Relaxed structures from a DFT study of these cases:
- Os (P63/mmc)
- pseudomorphic Os on V(110)

They can include metastable forms and reference structures, such as a clean host or a free molecule. Learned potentials proposed many of the starting structures, and made any amorphous part.

Whole layers (OsV8, net moment 1.2 μB), relaxed in r2SCAN+rVV10 with the first 2 atoms held:
9
Lattice="2.5766 0 0 1.7177 2.4292 0 0 0 36.7" pbc="T T F"
V 0 0 2
V 0.859 1.215 4.104
V 0.002 0.003 6.199
V 0.865 1.224 8.299
V 0.012 0.016 10.413
V 0.875 1.235 12.512
V 0.018 0.023 14.598
V 0.878 1.237 16.695
Os 0.019 0.022 18.698

Whole layers (OsV8), relaxed in PBEsol with the first 2 atoms held:
9
Lattice="2.5623 0 0 1.7082 2.4158 0 0 0 36.4963" pbc="T T F"
V 0 0 1.989
V 0.854 1.208 4.081
V 1.706 2.411 6.152
V 0.848 1.195 8.244
V 1.698 2.395 10.34
V 0.84 1.182 12.431
V 1.693 2.386 14.511
V 0.838 1.177 16.596
Os 1.692 2.384 18.609

Whole layers (OsV8), relaxed in rev-vdW-DF2 with the first 2 atoms held:
9
Lattice="2.5773 0 0 1.7182 2.4299 0 0 0 36.7099" pbc="T T F"
V 0 0 2.001
V 0.859 1.215 4.105
V 2.577 0.001 6.189
V 3.437 1.217 8.291
V 2.578 0.003 10.4
V 3.438 1.219 12.503
V 2.579 0.004 14.594
V 3.438 1.22 16.69
Os 2.579 0.005 18.717

Whole layers (OsV8), relaxed in RPBE with the first 2 atoms held:
9
Lattice="2.6165 0 0 1.7443 2.4669 0 0 0 37.2685" pbc="T T F"
V 0 0 2.031
V 0.872 1.233 4.167
V 4.357 2.463 6.281
V 3.48 1.224 8.416
V 4.347 2.452 10.558
V 3.471 1.214 12.691
V 4.34 2.445 14.812
V 3.468 1.21 16.942
Os 4.341 2.442 18.964

Whole layers (Os2V8, net moment 1.3 μB), relaxed in r2SCAN+rVV10 with the first 2 atoms held:
10
Lattice="2.5766 0 0 1.7177 2.4292 0 0 0 36.7" pbc="T T F"
V 0 0 2
V 0.859 1.215 4.104
V 1.716 2.427 6.2
V 3.431 1.21 8.298
V 1.711 2.42 10.414
V 0.857 1.198 12.521
V 1.72 2.406 14.612
V 3.403 1.214 16.687
Os 2.485 0.039 18.776
Os 1.269 0.901 20.898

Whole layers (Os2V8, net moment 1.3 μB), relaxed in r2SCAN+rVV10 with the first 2 atoms held:
10
Lattice="2.5766 0 0 1.7177 2.4292 0 0 0 36.7" pbc="T T F"
V 0 0 2
V 0.859 1.215 4.104
V 2.576 0.004 6.201
V 3.436 1.226 8.298
V 2.577 0.02 10.414
V 3.43 1.246 12.521
V 2.567 0.039 14.613
V 0.883 1.231 16.687
Os 1.8 2.406 18.777
Os 3.016 1.544 20.898

Whole layers (Os2V8), relaxed in PBEsol with the first 2 atoms held:
10
Lattice="2.5623 0 0 1.7082 2.4158 0 0 0 36.4963" pbc="T T F"
V 0 0 1.989
V 0.854 1.208 4.081
V 4.27 2.415 6.153
V 0.852 1.206 8.242
V 1.705 2.411 10.339
V 0.854 1.199 12.439
V 1.712 2.402 14.519
V 3.393 1.213 16.585
Os 2.482 0.045 18.682
Os 1.274 0.902 20.811

Whole layers (Os2V8), relaxed in rev-vdW-DF2 with the first 2 atoms held:
10
Lattice="2.5773 0 0 1.7182 2.4299 0 0 0 36.7099" pbc="T T F"
V 0 0 2
V 0.859 1.215 4.105
V 4.294 2.429 6.19
V 3.434 1.212 8.29
V 1.714 2.423 10.399
V 0.856 1.203 12.511
V 1.718 2.413 14.601
V 3.406 1.218 16.68
Os 2.49 0.043 18.786
Os 1.276 0.903 20.933

Whole layers (Os2V8), relaxed in RPBE with the first 2 atoms held:
10
Lattice="2.6165 0 0 1.7443 2.4669 0 0 0 37.2685" pbc="T T F"
V 0 0 2.031
V 0.872 1.233 4.167
V 0.001 0 6.282
V 0.875 1.233 8.416
V 1.748 2.466 10.559
V 0.881 1.229 12.7
V 1.759 2.458 14.826
V 3.47 1.248 16.934
Os 2.536 0.057 19.051
Os 1.304 0.93 21.188

Whole layers (Os3V8, net moment 1.2 μB), relaxed in r2SCAN+rVV10 with the first 2 atoms held:
11
Lattice="2.5766 0 0 1.7177 2.4292 0 0 0 36.7" pbc="T T F"
V 0 0 2
V 0.859 1.215 4.104
V 2.577 0.002 6.197
V 0.862 1.219 8.299
V 0.007 0.005 10.414
V 0.869 1.22 12.513
V 0.008 0.007 14.618
V 3.418 1.239 16.674
Os 2.527 0.046 18.743
Os 1.317 0.902 21.006
Os 2.646 1.785 23.123

Whole layers (Os3V8, net moment 1.2 μB), relaxed in r2SCAN+rVV10 with the first 2 atoms held:
11
Lattice="2.5766 0 0 1.7177 2.4292 0 0 0 36.7" pbc="T T F"
V 0 0 2
V 0.859 1.215 4.104
V 2.573 0.001 6.198
V 3.429 1.217 8.302
V 2.569 0.001 10.416
V 3.429 1.215 12.514
V 2.573 0 14.619
V 3.417 1.227 16.681
Os 2.539 0.029 18.769
Os 1.317 0.894 20.977
Os 2.545 0.025 23.064

Whole layers (Os3V8), relaxed in PBEsol with the first 2 atoms held:
11
Lattice="2.5623 0 0 1.7082 2.4158 0 0 0 36.4963" pbc="T T F"
V 0 0 1.989
V 0.854 1.208 4.081
V 2.561 0 6.151
V 3.412 1.207 8.245
V 4.265 2.412 10.339
V 3.41 1.201 12.43
V 4.262 2.407 14.524
V 3.392 1.21 16.578
Os 2.514 0.018 18.674
Os 1.302 0.876 20.886
Os 2.523 0.011 22.983

Whole layers (Os3V8), relaxed in rev-vdW-DF2 with the first 2 atoms held:
11
Lattice="2.5773 0 0 1.7182 2.4299 0 0 0 36.7099" pbc="T T F"
V 0 0 2
V 0.859 1.215 4.105
V 1.718 2.428 6.187
V 0.859 1.211 8.291
V 1.719 2.422 10.399
V 0.862 1.204 12.501
V 1.72 2.417 14.606
V 3.422 1.213 16.671
Os 2.54 0.014 18.778
Os 1.325 0.874 21.007
Os 2.552 0.005 23.119

Whole layers (Os3V8), relaxed in RPBE with the first 2 atoms held:
11
Lattice="2.6165 0 0 1.7443 2.4669 0 0 0 37.2685" pbc="T T F"
V 0 0 2.031
V 0.872 1.233 4.167
V 2.616 0 6.28
V 3.487 1.234 8.417
V 0 0 10.559
V 0.874 1.233 12.691
V 1.747 2.465 14.831
V 3.475 1.243 16.924
Os 2.58 0.025 19.043
Os 1.345 0.9 21.269
Os 2.589 0.019 23.374

Whole layers (OsV8, net moment 1.2 μB), relaxed in r2SCAN+rVV10 with the first 2 atoms held:
9
Lattice="2.5766 0 0 1.7177 2.4292 0 0 0 36.7" pbc="T T F"
V 0 0 2
V 0.859 1.215 4.104
V 2.576 0.001 6.199
V 3.435 1.217 8.305
V 2.576 0.005 10.413
V 3.434 1.221 12.508
V 2.575 0.007 14.574
Os 3.434 1.222 16.685
V 2.575 0.007 18.743

Whole layers (OsV8), relaxed in PBEsol with the first 2 atoms held:
9
Lattice="2.5623 0 0 1.7082 2.4158 0 0 0 36.4963" pbc="T T F"
V 0 0 1.989
V 0.854 1.208 4.081
V 2.562 0 6.152
V 3.416 1.209 8.249
V 2.561 0.001 10.339
V 3.416 1.209 12.428
V 2.561 0.001 14.485
Os 3.416 1.209 16.598
V 2.562 0.001 18.658

Whole layers (OsV8), relaxed in rev-vdW-DF2 with the first 2 atoms held:
9
Lattice="2.5773 0 0 1.7182 2.4299 0 0 0 36.7099" pbc="T T F"
V 0 0 2.001
V 0.859 1.215 4.105
V 0 0 6.188
V 3.436 1.215 8.296
V 2.577 0.001 10.397
V 3.435 1.216 12.499
V 2.576 0.001 14.565
Os 3.435 1.216 16.692
V 2.576 0.002 18.769

Whole layers (OsV8), relaxed in RPBE with the first 2 atoms held:
9
Lattice="2.6165 0 0 1.7443 2.4669 0 0 0 37.2685" pbc="T T F"
V 0 0 2.031
V 0.872 1.233 4.167
V 2.616 0 6.282
V 3.487 1.234 8.423
V 2.615 0.001 10.562
V 3.487 1.234 12.693
V 2.614 0.002 14.79
Os 3.486 1.235 16.928
V 2.613 0.002 19.003
